Relaxed crystal structures

Mg2Ga2Se3S2 (P-3m1), relaxed in r2SCAN+rVV10:
{"group": "P-3m1", "cell": {"a": 3.82, "c": 15.666}, "sites": [["Mg", "2d", "1/3", "2/3", 0.1025], ["Ga", "2d", "1/3", "2/3", 0.6757], ["Se", "1a", 0, 0, 0], ["Se", "2d", "1/3", "2/3", 0.3948], ["S", "2d", "1/3", "2/3", 0.8153]]}
